Relaxed crystal structures

InF (Pbcm), relaxed in r2SCAN+rVV10:
{"group": "Pbcm", "cell": {"a": 5.93, "b": 5.463, "c": 4.649}, "sites": [["In", "4d", 0.2342, 0.0081, 0.25], ["F", "4d", 0.3886, 0.6105, 0.25]]}
